Relaxed structures from a DFT study of these cases:
- the reaction O-H* + SiMe2(NMe2)2 → O-SiMe2(NMe2)* + HNMe2 (SiMe2(NMe2)2 = bis(dimethylamino)dimethylsilane) on TiN(111), with a full layer of O in the places of the next N, and H on one O in three
- the reaction SiMe2(NMe2)2 → SiC6H18N2(H)* (in which the surface's O-H bond parts, with what it took from the surface in brackets; SiMe2(NMe2)2 = bis(dimethylamino)dimethylsilane) on TiN(111), with a full layer of O in the places of the next N, and H on one O in three
- bis(dimethylamino)dimethylsilane adsorbed on TiN(111), with a full layer of O in the places of the next N, and H on one O in three

They can include metastable forms and reference structures, such as a clean host or a free molecule. Learned potentials proposed many of the starting structures, and made any amorphous part.

A slab (C6H22N38O24SiTi48), relaxed in r2SCAN+rVV10 with the first 48 atoms held:
139
Lattice="10.3475 0 0 -5.1737 8.9612 0 0 0 32.5" pbc="T T F"
O 1.725 0 6
O 6.898 0 6
O -0.862 1.494 6
O 4.312 1.494 6
O 1.725 2.987 6
O 6.898 2.987 6
O -0.862 4.481 6
O 4.312 4.481 6
O -3.449 5.974 6
O 1.725 5.974 6
O -0.862 7.468 6
O 4.312 7.468 6
Ti 3.449 0 6.95
Ti 8.623 0 6.95
Ti 0.862 1.494 6.95
Ti 6.036 1.494 6.95
Ti -1.725 2.987 6.95
Ti 3.449 2.987 6.95
Ti 0.862 4.481 6.95
Ti 6.036 4.481 6.95
Ti -1.725 5.974 6.95
Ti 3.449 5.974 6.95
Ti -4.312 7.468 6.95
Ti 0.862 7.468 6.95
N 0 0 8.17
N 5.174 0 8.17
N 2.587 1.494 8.17
N 7.761 1.494 8.17
N 0 2.987 8.17
N 5.174 2.987 8.17
N -2.587 4.481 8.17
N 2.587 4.481 8.17
N 0 5.974 8.17
N 5.174 5.974 8.17
N -2.587 7.468 8.17
N 2.587 7.468 8.17
Ti 1.725 0 9.389
Ti 6.898 0 9.389
Ti -0.862 1.494 9.389
Ti 4.312 1.494 9.389
Ti 1.725 2.987 9.389
Ti 6.898 2.987 9.389
Ti -0.862 4.481 9.389
Ti 4.312 4.481 9.389
Ti -3.449 5.974 9.389
Ti 1.725 5.974 9.389
Ti -0.862 7.468 9.389
Ti 4.312 7.468 9.389
N 0.86 1.496 10.613
N 6.034 1.497 10.613
N -1.72 2.987 10.613
N 3.454 2.986 10.612
N 0.859 4.476 10.612
N 6.035 4.477 10.612
N -1.727 5.977 10.612
N 3.447 5.978 10.613
N -4.308 7.468 10.611
N 0.865 7.467 10.612
N -1.727 8.957 10.61
N 3.447 8.957 10.613
Ti 5.173 0 11.833
Ti 2.588 1.493 11.833
Ti 7.76 1.493 11.837
Ti 5.176 2.99 11.849
Ti -2.585 4.477 11.834
Ti 2.586 4.478 11.833
Ti -0.001 5.971 11.833
Ti 5.172 5.974 11.833
Ti 2.583 7.468 11.848
Ti 5.172 8.959 11.833
Ti 0.002 2.984 11.851
Ti -2.587 7.467 11.851
N -0.86 1.505 13.066
N 4.315 1.498 13.069
N 1.711 2.988 13.065
N 6.885 2.985 13.068
N -0.859 4.472 13.072
N 4.316 4.467 13.063
N -3.444 5.984 13.062
N 1.731 5.982 13.066
N -0.874 7.467 13.062
N 4.303 7.467 13.069
N -3.443 8.95 13.062
N 1.732 8.948 13.067
Ti 0.897 1.423 14.235
Ti 6.074 1.419 14.246
Ti 3.367 2.984 14.243
Ti 6.077 4.549 14.239
Ti 3.493 5.901 14.244
Ti 0.779 7.465 14.243
Ti 3.475 0.041 14.26
Ti 8.668 0.069 14.25
Ti 8.538 2.99 14.252
Ti 0.9 4.55 14.251
Ti -1.7 5.93 14.257
Ti 5.984 7.469 14.262
O 2.587 1.491 15.269
O 7.758 1.49 15.273
O 2.587 4.477 15.27
O 7.757 4.484 15.279
O 0.002 5.971 15.267
O 5.17 5.971 15.266
O -0.001 8.953 15.27
O 5.173 8.956 15.272
O 0 2.981 15.385
O 5.176 2.992 15.377
O -2.588 7.474 15.372
O 2.586 7.464 15.38
H 0.006 2.942 16.347
H 5.188 3.017 16.338
H 2.578 7.457 16.342
H -2.587 7.488 16.446
H 1.558 1.307 17.293
H 3.742 1.611 17.349
H 6.702 5.556 17.303
H -1.298 5.677 17.464
H 5.352 0.951 17.623
H 5.679 6.87 17.874
H -0.488 7.181 17.901
N -2.593 7.264 17.939
H 0.248 0.362 17.977
C 4.487 1.41 18.12
C 6.613 6.338 18.059
C -1.331 6.533 18.141
C 1.174 0.884 18.224
H 4.811 2.368 18.559
H 0.944 1.695 18.92
Si -2.743 8.715 18.986
N 3.94 0.547 19.149
H 6.576 5.871 19.051
H -1.227 6.169 19.173
H 0.602 8.605 19.703
C 4.928 0.19 20.144
H 5.335 1.09 20.623
H -4.34 7.821 20.643
C -3.292 8.127 20.674
H -0.68 8.526 20.923
H -2.717 7.276 21.046
H -3.205 8.934 21.405

A slab (C6H22N38O24SiTi48), relaxed in r2SCAN+rVV10 with the first 48 atoms held:
139
Lattice="10.3475 0 0 -5.1737 8.9612 0 0 0 32.5" pbc="T T F"
O 1.725 0 6
O 6.898 0 6
O -0.862 1.494 6
O 4.312 1.494 6
O 1.725 2.987 6
O 6.898 2.987 6
O -0.862 4.481 6
O 4.312 4.481 6
O -3.449 5.974 6
O 1.725 5.974 6
O -0.862 7.468 6
O 4.312 7.468 6
Ti 3.449 0 6.95
Ti 8.623 0 6.95
Ti 0.862 1.494 6.95
Ti 6.036 1.494 6.95
Ti -1.725 2.987 6.95
Ti 3.449 2.987 6.95
Ti 0.862 4.481 6.95
Ti 6.036 4.481 6.95
Ti -1.725 5.974 6.95
Ti 3.449 5.974 6.95
Ti -4.312 7.468 6.95
Ti 0.862 7.468 6.95
N 0 0 8.17
N 5.174 0 8.17
N 2.587 1.494 8.17
N 7.761 1.494 8.17
N 0 2.987 8.17
N 5.174 2.987 8.17
N -2.587 4.481 8.17
N 2.587 4.481 8.17
N 0 5.974 8.17
N 5.174 5.974 8.17
N -2.587 7.468 8.17
N 2.587 7.468 8.17
Ti 1.725 0 9.389
Ti 6.898 0 9.389
Ti -0.862 1.494 9.389
Ti 4.312 1.494 9.389
Ti 1.725 2.987 9.389
Ti 6.898 2.987 9.389
Ti -0.862 4.481 9.389
Ti 4.312 4.481 9.389
Ti -3.449 5.974 9.389
Ti 1.725 5.974 9.389
Ti -0.862 7.468 9.389
Ti 4.312 7.468 9.389
N 0.862 1.494 10.614
N 6.033 1.497 10.614
N -1.72 2.985 10.61
N 3.451 2.984 10.615
N 0.861 4.475 10.608
N 6.029 4.476 10.611
N -1.729 5.979 10.609
N 3.447 5.978 10.613
N -4.309 7.469 10.616
N 0.868 7.471 10.611
N -1.728 8.959 10.614
N 3.451 8.958 10.614
Ti 0.004 -0.001 11.848
Ti 5.174 0.001 11.833
Ti 2.585 1.489 11.849
Ti 7.759 1.493 11.836
Ti 2.586 4.48 11.835
Ti 7.754 4.478 11.818
Ti 0.003 5.976 11.816
Ti 5.17 5.972 11.836
Ti 2.588 7.472 11.849
Ti 0.002 2.983 11.85
Ti 5.17 2.988 11.852
Ti -2.587 7.467 11.851
N -0.858 4.469 13.041
N -0.852 1.502 13.07
N 4.313 1.495 13.078
N 1.71 2.982 13.069
N 6.882 2.984 13.063
N 4.316 4.466 13.068
N -3.452 5.983 13.058
N 1.734 5.985 13.059
N -0.873 7.473 13.056
N 4.308 7.467 13.076
N 1.733 8.949 13.067
N -3.447 8.957 13.088
Ti 6.07 1.413 14.249
Ti 3.364 2.989 14.249
Ti 8.556 2.982 14.234
Ti 0.897 4.536 14.231
Ti 6.083 4.545 14.242
Ti -1.69 5.909 14.207
Ti 3.497 5.903 14.247
Ti 0.781 7.458 14.234
Ti 3.474 0.053 14.278
Ti 8.665 0.073 14.251
Ti 0.891 1.445 14.288
Ti 5.977 7.471 14.275
O 2.59 1.494 15.291
O 7.756 1.496 15.269
O -2.583 4.481 15.263
O 2.575 4.488 15.277
O -0.013 5.964 15.25
O 5.175 5.963 15.276
O 0.004 8.946 15.285
O 5.169 8.958 15.29
O -0.032 3.046 15.369
O 5.173 2.983 15.385
O -2.555 7.427 15.372
O 2.591 7.469 15.37
H 5.135 2.965 16.345
H -0.204 3.435 16.299
H -2.306 7.098 16.303
H 2.58 7.469 16.333
H 1.548 5.864 17.344
H 0.7 7.403 17.43
H 7.813 3.374 17.497
H 6.838 5.088 17.478
H 8.913 2.028 17.7
H 6.219 6.707 17.712
H 0.86 2.332 17.837
N -0.526 3.916 17.84
N -2.038 6.551 17.846
H -2.725 8.54 17.861
C 0.932 6.494 17.989
C -1.678 3.028 18.07
C -3.382 5.992 18.068
H 1.563 3.897 18.23
H -1.016 8.37 18.247
C 0.688 3.266 18.38
Si -0.645 5.598 18.421
C -1.998 7.922 18.397
H 1.497 6.758 18.886
H 8.407 2.949 19.134
H 6.767 5.785 19.129
H 0.592 3.029 19.448
H -2.248 7.949 19.466
C -0.815 5.497 20.29
H -1.724 4.981 20.606
H 0.033 4.968 20.73
H -0.833 6.495 20.734

A slab (C6H22N38O24SiTi48), relaxed in r2SCAN+rVV10 with the first 48 atoms held:
139
Lattice="10.3475 0 0 -5.1737 8.9612 0 0 0 32.5" pbc="T T F"
O 1.725 0 6
O 6.898 0 6
O -0.862 1.494 6
O 4.312 1.494 6
O 1.725 2.987 6
O 6.898 2.987 6
O -0.862 4.481 6
O 4.312 4.481 6
O -3.449 5.974 6
O 1.725 5.974 6
O -0.862 7.468 6
O 4.312 7.468 6
Ti 3.449 0 6.95
Ti 8.623 0 6.95
Ti 0.862 1.494 6.95
Ti 6.036 1.494 6.95
Ti -1.725 2.987 6.95
Ti 3.449 2.987 6.95
Ti 0.862 4.481 6.95
Ti 6.036 4.481 6.95
Ti -1.725 5.974 6.95
Ti 3.449 5.974 6.95
Ti -4.312 7.468 6.95
Ti 0.862 7.468 6.95
N 0 0 8.17
N 5.174 0 8.17
N 2.587 1.494 8.17
N 7.761 1.494 8.17
N 0 2.987 8.17
N 5.174 2.987 8.17
N -2.587 4.481 8.17
N 2.587 4.481 8.17
N 0 5.974 8.17
N 5.174 5.974 8.17
N -2.587 7.468 8.17
N 2.587 7.468 8.17
Ti 1.725 0 9.389
Ti 6.898 0 9.389
Ti -0.862 1.494 9.389
Ti 4.312 1.494 9.389
Ti 1.725 2.987 9.389
Ti 6.898 2.987 9.389
Ti -0.862 4.481 9.389
Ti 4.312 4.481 9.389
Ti -3.449 5.974 9.389
Ti 1.725 5.974 9.389
Ti -0.862 7.468 9.389
Ti 4.312 7.468 9.389
N 0.86 1.496 10.612
N 6.034 1.497 10.613
N -1.72 2.987 10.613
N 3.454 2.986 10.611
N 0.86 4.476 10.613
N 6.033 4.478 10.612
N -1.727 5.977 10.611
N 3.448 5.978 10.613
N -4.308 7.467 10.613
N 0.867 7.467 10.611
N -1.727 8.957 10.612
N 3.447 8.956 10.612
Ti 2.584 1.495 11.833
Ti 7.761 1.492 11.834
Ti 5.174 2.988 11.849
Ti 2.589 4.478 11.832
Ti 7.759 4.478 11.835
Ti -0.001 5.974 11.83
Ti 5.173 5.974 11.838
Ti 0.001 8.959 11.83
Ti 5.173 8.959 11.835
Ti 0.001 2.986 11.851
Ti -2.587 7.467 11.85
Ti 2.588 7.468 11.851
N -0.857 1.501 13.07
N 4.316 1.504 13.063
N 1.712 2.985 13.066
N 6.886 2.987 13.066
N -0.858 4.468 13.065
N 4.318 4.469 13.07
N -3.445 5.984 13.069
N 1.731 5.982 13.065
N -0.875 7.466 13.063
N 4.299 7.466 13.071
N -3.446 8.948 13.066
N 1.731 8.949 13.066
Ti 3.485 0.066 14.239
Ti 6.075 1.425 14.241
Ti 0.901 4.546 14.243
Ti -1.687 5.904 14.247
Ti 0.779 7.466 14.246
Ti 8.662 0.064 14.255
Ti 0.904 1.421 14.25
Ti 3.367 2.986 14.251
Ti 8.542 2.984 14.251
Ti 6.078 4.549 14.252
Ti 3.489 5.905 14.253
Ti 5.956 7.466 14.259
O 5.169 -0.001 15.262
O 10.346 0 15.272
O 2.589 1.49 15.266
O 7.757 1.492 15.266
O -2.585 4.478 15.27
O 2.584 4.477 15.268
O 0.003 5.97 15.256
O 5.172 5.97 15.272
O 0.001 2.986 15.384
O 5.173 2.982 15.384
O -2.58 7.468 15.382
O 2.578 7.464 15.383
H 0.011 2.98 16.347
H 5.175 2.979 16.347
H -2.532 7.511 16.345
H 2.537 7.457 16.347
H 6.232 0.311 17.28
H -0.835 5.101 17.336
H 3.809 0.172 17.486
H 1.624 5.516 17.474
H 7.887 0.113 17.893
C 6.895 0.546 18.114
H 7.044 1.636 18.132
C -0.909 5.553 18.332
H -1.904 5.996 18.411
C 1.451 5.98 18.455
N 0.123 6.551 18.524
H -2.533 8.222 18.467
C -1.639 8.854 18.507
H 2.205 6.755 18.617
H 3.241 0.807 19.03
H -0.851 4.747 19.083
H 1.618 5.199 19.217
N 6.356 0.057 19.362
Si -0.214 8.015 19.385
H 3.032 8.752 20.357
C 7.237 0.298 20.482
H 7.446 1.371 20.589
H -1.61 7.096 21.184
C -0.697 7.697 21.164
H 1.619 8.912 21.413
H 0.067 7.136 21.708
H -0.9 8.618 21.715

A slab (C6H22N38O24SiTi48), relaxed in r2SCAN+rVV10 with the first 48 atoms held:
139
Lattice="10.3475 0 0 -5.1737 8.9612 0 0 0 32.5" pbc="T T F"
O 1.725 0 6
O 6.898 0 6
O -0.862 1.494 6
O 4.312 1.494 6
O 1.725 2.987 6
O 6.898 2.987 6
O -0.862 4.481 6
O 4.312 4.481 6
O -3.449 5.974 6
O 1.725 5.974 6
O -0.862 7.468 6
O 4.312 7.468 6
Ti 3.449 0 6.95
Ti 8.623 0 6.95
Ti 0.862 1.494 6.95
Ti 6.036 1.494 6.95
Ti -1.725 2.987 6.95
Ti 3.449 2.987 6.95
Ti 0.862 4.481 6.95
Ti 6.036 4.481 6.95
Ti -1.725 5.974 6.95
Ti 3.449 5.974 6.95
Ti -4.312 7.468 6.95
Ti 0.862 7.468 6.95
N 0 0 8.17
N 5.174 0 8.17
N 2.587 1.494 8.17
N 7.761 1.494 8.17
N 0 2.987 8.17
N 5.174 2.987 8.17
N -2.587 4.481 8.17
N 2.587 4.481 8.17
N 0 5.974 8.17
N 5.174 5.974 8.17
N -2.587 7.468 8.17
N 2.587 7.468 8.17
Ti 1.725 0 9.389
Ti 6.898 0 9.389
Ti -0.862 1.494 9.389
Ti 4.312 1.494 9.389
Ti 1.725 2.987 9.389
Ti 6.898 2.987 9.389
Ti -0.862 4.481 9.389
Ti 4.312 4.481 9.389
Ti -3.449 5.974 9.389
Ti 1.725 5.974 9.389
Ti -0.862 7.468 9.389
Ti 4.312 7.468 9.389
N 0.86 1.498 10.612
N 6.034 1.496 10.613
N -1.72 2.987 10.613
N 3.453 2.986 10.612
N 0.86 4.476 10.614
N 6.034 4.476 10.611
N -1.726 5.977 10.611
N 3.446 5.977 10.612
N -4.307 7.467 10.612
N 0.866 7.467 10.612
N -1.727 8.958 10.612
N 3.446 8.956 10.611
Ti 10.347 -0.001 11.831
Ti 2.584 1.495 11.835
Ti 7.762 1.492 11.834
Ti 2.588 4.478 11.834
Ti 7.76 4.478 11.832
Ti -0.001 5.973 11.833
Ti 5.172 5.973 11.831
Ti 0 8.96 11.833
Ti 0.001 2.987 11.854
Ti 5.173 2.987 11.851
Ti -2.586 7.468 11.85
Ti 2.587 7.468 11.851
N -0.856 1.502 13.069
N 4.316 1.503 13.069
N 1.712 2.986 13.07
N 6.886 2.983 13.065
N -0.857 4.468 13.068
N 4.315 4.468 13.066
N -3.443 5.983 13.063
N 1.729 5.982 13.067
N -0.875 7.466 13.068
N 4.298 7.467 13.064
N 1.73 8.95 13.068
N -3.444 8.951 13.064
Ti 3.488 0.068 14.248
Ti 8.662 0.066 14.249
Ti 0.901 1.419 14.249
Ti 6.074 4.547 14.238
Ti 3.489 5.904 14.248
Ti 5.957 7.465 14.241
Ti 6.075 1.42 14.253
Ti 3.367 2.984 14.255
Ti 8.54 2.986 14.25
Ti 0.903 4.549 14.251
Ti -1.686 5.901 14.251
Ti 0.779 7.465 14.251
O 2.584 1.488 15.272
O 7.761 1.491 15.269
O 2.588 4.48 15.274
O 7.755 4.479 15.27
O -0.002 5.971 15.271
O 5.176 5.974 15.267
O -0.004 8.958 15.269
O 5.173 8.953 15.275
O -0.002 2.984 15.382
O 5.177 2.984 15.372
O -2.592 7.464 15.371
O 2.582 7.469 15.369
H -0.006 2.985 16.344
H 5.208 3.033 16.336
H -2.598 7.485 16.336
H 2.623 7.47 16.334
H 4.418 7.334 17.265
H 6.026 4.68 17.399
H -4.003 8.268 17.882
H 4.493 3.995 17.987
H 3.077 6.493 18.077
H -2.328 7.687 18.14
C 3.987 7.083 18.237
C 5.45 4.432 18.295
C -3.267 7.994 18.639
H 3.718 8.007 18.754
H 6.01 3.693 18.873
Si 5.163 6.025 19.236
H -3.015 8.905 19.2
N -3.757 6.955 19.511
H -1.868 6.103 19.963
H 4.056 3.622 20.352
C -2.756 6.517 20.463
N 4.56 5.609 20.796
C 3.833 4.393 21.088
H 2.744 4.55 21.096
H -3.171 5.753 21.12
H -2.419 7.356 21.087
H 4.898 7.539 21.531
C 4.323 6.646 21.779
H 3.26 6.927 21.84
H 4.112 4.004 22.076
H 4.63 6.312 22.779

A slab (C6H22N38O24SiTi48), relaxed in r2SCAN+rVV10 with the first 48 atoms held:
139
Lattice="10.3475 0 0 -5.1737 8.9612 0 0 0 32.5" pbc="T T F"
O 1.725 0 6
O 6.898 0 6
O -0.862 1.494 6
O 4.312 1.494 6
O 1.725 2.987 6
O 6.898 2.987 6
O -0.862 4.481 6
O 4.312 4.481 6
O -3.449 5.974 6
O 1.725 5.974 6
O -0.862 7.468 6
O 4.312 7.468 6
Ti 3.449 0 6.95
Ti 8.623 0 6.95
Ti 0.862 1.494 6.95
Ti 6.036 1.494 6.95
Ti -1.725 2.987 6.95
Ti 3.449 2.987 6.95
Ti 0.862 4.481 6.95
Ti 6.036 4.481 6.95
Ti -1.725 5.974 6.95
Ti 3.449 5.974 6.95
Ti -4.312 7.468 6.95
Ti 0.862 7.468 6.95
N 0 0 8.17
N 5.174 0 8.17
N 2.587 1.494 8.17
N 7.761 1.494 8.17
N 0 2.987 8.17
N 5.174 2.987 8.17
N -2.587 4.481 8.17
N 2.587 4.481 8.17
N 0 5.974 8.17
N 5.174 5.974 8.17
N -2.587 7.468 8.17
N 2.587 7.468 8.17
Ti 1.725 0 9.389
Ti 6.898 0 9.389
Ti -0.862 1.494 9.389
Ti 4.312 1.494 9.389
Ti 1.725 2.987 9.389
Ti 6.898 2.987 9.389
Ti -0.862 4.481 9.389
Ti 4.312 4.481 9.389
Ti -3.449 5.974 9.389
Ti 1.725 5.974 9.389
Ti -0.862 7.468 9.389
Ti 4.312 7.468 9.389
N 0.861 1.496 10.612
N 6.034 1.496 10.613
N -1.72 2.987 10.611
N 3.454 2.986 10.612
N 0.861 4.478 10.612
N 6.033 4.476 10.611
N -1.727 5.977 10.613
N 3.447 5.977 10.612
N -4.308 7.467 10.613
N 0.867 7.468 10.61
N -1.727 8.957 10.612
N 3.447 8.956 10.61
Ti 10.346 0 11.832
Ti 2.585 1.494 11.836
Ti 7.763 1.493 11.832
Ti 0.002 2.99 11.848
Ti 2.588 4.476 11.833
Ti 7.758 4.477 11.833
Ti -0.001 5.976 11.831
Ti 5.173 5.97 11.833
Ti -2.59 7.468 11.848
Ti -0.001 8.957 11.832
Ti 5.175 2.984 11.85
Ti 2.587 7.467 11.851
N -0.858 1.498 13.069
N 4.314 1.505 13.066
N 1.711 2.984 13.067
N 6.885 2.987 13.065
N -0.857 4.466 13.064
N 4.314 4.472 13.072
N -3.443 5.981 13.065
N 1.73 5.982 13.062
N -0.871 7.467 13.069
N 4.3 7.467 13.062
N -3.443 8.949 13.066
N 1.73 8.951 13.062
Ti 3.493 0.068 14.247
Ti 0.9 1.418 14.246
Ti 6.071 1.422 14.236
Ti 8.541 2.982 14.243
Ti 0.903 4.549 14.239
Ti -1.681 5.902 14.244
Ti 5.954 7.465 14.243
Ti 8.649 0.04 14.262
Ti 3.365 2.991 14.251
Ti 6.075 4.551 14.25
Ti 3.475 5.931 14.258
Ti 0.808 7.468 14.259
O 2.586 1.488 15.271
O 7.76 1.491 15.27
O 2.584 4.483 15.278
O 7.76 4.476 15.269
O -0.003 5.971 15.266
O 5.177 5.97 15.267
O -0.002 8.956 15.271
O 5.172 8.954 15.271
O 0.002 2.991 15.375
O 5.173 2.981 15.383
O -2.588 7.465 15.38
O 2.586 7.473 15.373
H 5.181 2.948 16.345
H 0.009 3.007 16.337
H -2.593 7.466 16.342
H 2.579 7.48 16.443
H 6.7 1.275 17.288
H 1.508 5.546 17.306
H 8.861 1.658 17.386
H 3.856 5.661 17.468
H 0.132 0.998 17.614
H 0.489 6.858 17.888
H 4.671 7.164 17.9
N 2.566 7.251 17.944
H 5.396 0.343 18
C -0.728 1.438 18.138
C 1.424 6.325 18.066
C 3.828 6.518 18.143
C 6.327 0.866 18.229
H -0.404 2.384 18.6
H 6.107 1.687 18.917
Si 2.415 8.701 18.989
N 9.094 0.54 19.149
H 1.391 5.855 19.057
H 3.933 6.155 19.176
H -4.569 8.619 19.657
C 10.097 0.169 20.123
H 0.14 1.057 20.635
H 0.823 7.811 20.657
C 1.873 8.112 20.68
H 4.507 8.465 20.88
H 2.445 7.257 21.047
H 1.97 8.918 21.411

A slab (C6H22N38O24SiTi48), relaxed in r2SCAN+rVV10 with the first 48 atoms held:
139
Lattice="10.3475 0 0 -5.1737 8.9612 0 0 0 32.5" pbc="T T F"
O 1.725 0 6
O 6.898 0 6
O -0.862 1.494 6
O 4.312 1.494 6
O 1.725 2.987 6
O 6.898 2.987 6
O -0.862 4.481 6
O 4.312 4.481 6
O -3.449 5.974 6
O 1.725 5.974 6
O -0.862 7.468 6
O 4.312 7.468 6
Ti 3.449 0 6.95
Ti 8.623 0 6.95
Ti 0.862 1.494 6.95
Ti 6.036 1.494 6.95
Ti -1.725 2.987 6.95
Ti 3.449 2.987 6.95
Ti 0.862 4.481 6.95
Ti 6.036 4.481 6.95
Ti -1.725 5.974 6.95
Ti 3.449 5.974 6.95
Ti -4.312 7.468 6.95
Ti 0.862 7.468 6.95
N 0 0 8.17
N 5.174 0 8.17
N 2.587 1.494 8.17
N 7.761 1.494 8.17
N 0 2.987 8.17
N 5.174 2.987 8.17
N -2.587 4.481 8.17
N 2.587 4.481 8.17
N 0 5.974 8.17
N 5.174 5.974 8.17
N -2.587 7.468 8.17
N 2.587 7.468 8.17
Ti 1.725 0 9.389
Ti 6.898 0 9.389
Ti -0.862 1.494 9.389
Ti 4.312 1.494 9.389
Ti 1.725 2.987 9.389
Ti 6.898 2.987 9.389
Ti -0.862 4.481 9.389
Ti 4.312 4.481 9.389
Ti -3.449 5.974 9.389
Ti 1.725 5.974 9.389
Ti -0.862 7.468 9.389
Ti 4.312 7.468 9.389
N 0.86 1.499 10.613
N 6.035 1.494 10.612
N -1.719 2.988 10.613
N 3.454 2.986 10.614
N 0.861 4.479 10.612
N 6.035 4.475 10.613
N -1.728 5.978 10.614
N 3.448 5.975 10.61
N -4.31 7.467 10.612
N 0.864 7.467 10.61
N -1.728 8.956 10.613
N 3.448 8.959 10.609
Ti 0.003 0.004 11.83
Ti 2.585 1.492 11.839
Ti 7.763 1.497 11.831
Ti -2.586 4.48 11.842
Ti 2.589 4.475 11.832
Ti -0.007 5.973 11.832
Ti 5.175 5.967 11.83
Ti 2.586 7.467 11.847
Ti -0.006 8.96 11.832
Ti 0.004 2.995 11.852
Ti 5.179 2.98 11.85
Ti -2.595 7.468 11.852
N -0.862 1.495 13.072
N 4.315 1.505 13.068
N 1.709 2.983 13.068
N 6.883 2.988 13.069
N -0.858 4.466 13.071
N 4.312 4.477 13.071
N -3.439 5.983 13.068
N 1.728 5.978 13.055
N -0.867 7.466 13.073
N 4.303 7.466 13.051
N -3.44 8.95 13.067
N 1.728 8.954 13.053
Ti 3.497 0.069 14.249
Ti 0.899 1.414 14.245
Ti 6.077 1.419 14.24
Ti 3.362 2.993 14.245
Ti 8.535 2.978 14.248
Ti 0.902 4.55 14.24
Ti 6.072 4.556 14.245
Ti 5.956 7.467 14.23
Ti 8.631 0.018 14.262
Ti -1.674 5.901 14.252
Ti 3.461 5.953 14.267
Ti 0.839 7.466 14.262
O 2.584 1.491 15.276
O 7.758 1.481 15.283
O 2.588 4.483 15.28
O 7.758 4.478 15.279
O 0.009 5.979 15.294
O 5.165 5.975 15.284
O 2.593 7.47 15.296
O 0.002 8.957 15.278
O 5.167 8.952 15.282
O -0.002 2.984 15.385
O 5.172 2.987 15.38
O -2.591 7.465 15.383
H -0.006 2.997 16.346
H 5.172 2.999 16.34
H -2.618 7.458 16.343
H 2.576 7.505 16.749
H 9.595 0.875 17.167
H 5.294 6.896 17.297
H 1.444 5.596 17.436
H 0.348 7.63 17.48
H 6.37 0.184 17.765
H 3.169 5.447 17.759
N 2.41 7.419 17.838
H 8.261 1.518 18.117
C 2.258 5.958 18.065
C 1.119 8.108 18.085
C 9.18 0.935 18.177
C 5.282 7.111 18.372
H -4.159 7.669 18.623
H -0.456 1.461 18.821
Si 3.815 8.161 18.778
H 5.32 6.156 18.899
H 2.041 5.768 19.119
H 0.866 8.046 19.145
N 3.421 8.122 20.447
H 7.809 1.108 20.461
H 4.111 6.166 20.78
C 7.907 0.246 21.119
C 3.579 6.962 21.299
H 1.725 8.911 21.443
H 2.609 6.563 21.629
H 8.458 0.562 22.014
H 4.151 7.216 22.202

A slab (C4H15N37O24SiTi48), relaxed in r2SCAN+rVV10 with the first 48 atoms held:
129
Lattice="10.3475 0 0 -5.1737 8.9612 0 0 0 32.5" pbc="T T F"
O 1.725 0 6
O 6.898 0 6
O -0.862 1.494 6
O 4.311 1.494 6
O 1.725 2.987 6
O 6.898 2.987 6
O -0.862 4.481 6
O 4.311 4.481 6
O -3.449 5.974 6
O 1.725 5.974 6
O -0.862 7.468 6
O 4.312 7.468 6
Ti 3.449 0 6.95
Ti 8.623 0 6.95
Ti 0.862 1.494 6.95
Ti 6.036 1.494 6.95
Ti -1.725 2.987 6.95
Ti 3.449 2.987 6.95
Ti 0.862 4.481 6.95
Ti 6.036 4.481 6.95
Ti -1.725 5.974 6.95
Ti 3.449 5.974 6.95
Ti -4.311 7.468 6.95
Ti 0.862 7.468 6.95
N 0 0 8.17
N 5.174 0 8.17
N 2.587 1.494 8.17
N 7.761 1.494 8.17
N 0 2.987 8.17
N 5.174 2.987 8.17
N -2.587 4.481 8.17
N 2.587 4.481 8.17
N 0 5.974 8.17
N 5.174 5.974 8.17
N -2.587 7.468 8.17
N 2.587 7.468 8.17
Ti 1.725 0 9.389
Ti 6.898 0 9.389
Ti -0.862 1.494 9.389
Ti 4.311 1.494 9.389
Ti 1.725 2.987 9.389
Ti 6.898 2.987 9.389
Ti -0.862 4.481 9.389
Ti 4.311 4.481 9.389
Ti -3.449 5.974 9.389
Ti 1.725 5.974 9.389
Ti -0.862 7.468 9.389
Ti 4.312 7.468 9.389
N 0.859 1.495 10.613
N 6.033 1.496 10.611
N -1.721 2.984 10.612
N 3.452 2.988 10.613
N 0.861 4.477 10.611
N 6.031 4.477 10.612
N -1.725 5.979 10.612
N 3.446 5.978 10.612
N -4.308 7.467 10.612
N 0.867 7.468 10.613
N -1.725 8.957 10.613
N 3.447 8.955 10.613
Ti 2.585 1.493 11.836
Ti 7.758 1.489 11.836
Ti 0.003 2.99 11.844
Ti 5.174 2.982 11.845
Ti -2.587 4.479 11.824
Ti 2.587 4.481 11.837
Ti 0.001 5.975 11.835
Ti 5.169 5.975 11.837
Ti -2.59 7.47 11.844
Ti 0.002 8.959 11.837
Ti 5.172 8.959 11.837
Ti 2.587 7.467 11.853
N -0.86 1.495 13.068
N 4.317 1.504 13.068
N 1.709 2.984 13.067
N 6.883 2.987 13.06
N -0.858 4.466 13.06
N 4.312 4.474 13.068
N -3.441 5.984 13.06
N 1.732 5.984 13.07
N -0.867 7.469 13.069
N 4.296 7.466 13.069
N -3.441 8.948 13.068
N 1.731 8.946 13.069
Ti 0.9 1.419 14.25
Ti 6.073 1.422 14.244
Ti 3.366 2.989 14.248
Ti 8.54 2.985 14.239
Ti 0.902 4.544 14.24
Ti 6.075 4.548 14.24
Ti -1.684 5.902 14.241
Ti 5.957 7.469 14.243
Ti 8.649 0.042 14.261
Ti 3.494 0.068 14.251
Ti 3.477 5.925 14.267
Ti 0.809 7.468 14.265
O 7.758 1.503 15.245
O -0.011 5.964 15.245
O 5.187 5.966 15.246
O 5.176 -0.001 15.276
O 2.585 1.491 15.268
O 2.58 4.479 15.274
O 7.759 4.479 15.259
O 5.171 8.959 15.273
O -0.006 2.986 15.381
O 5.173 2.985 15.377
O -2.583 7.466 15.377
O 2.593 7.46 15.503
H -0.016 2.995 16.343
H 5.166 2.989 16.34
H -2.602 7.467 16.34
Si 2.642 7.422 17.222
H 8.633 0.812 17.513
H 4.935 4.777 17.541
H 1.064 5.502 17.487
H 6.087 6.814 17.526
H 6.882 0.708 17.558
H 0.234 7.045 17.576
H 3.189 4.709 17.822
H 5.25 8.347 17.814
C 7.8 0.204 17.863
C 1.148 6.522 17.859
N 4.026 6.638 17.853
C 4.106 5.218 18.114
C 5.287 7.299 18.105
H 1.214 6.496 18.95
H 7.83 0.16 18.956
H 4.298 5.022 19.178
H 5.561 7.233 19.167
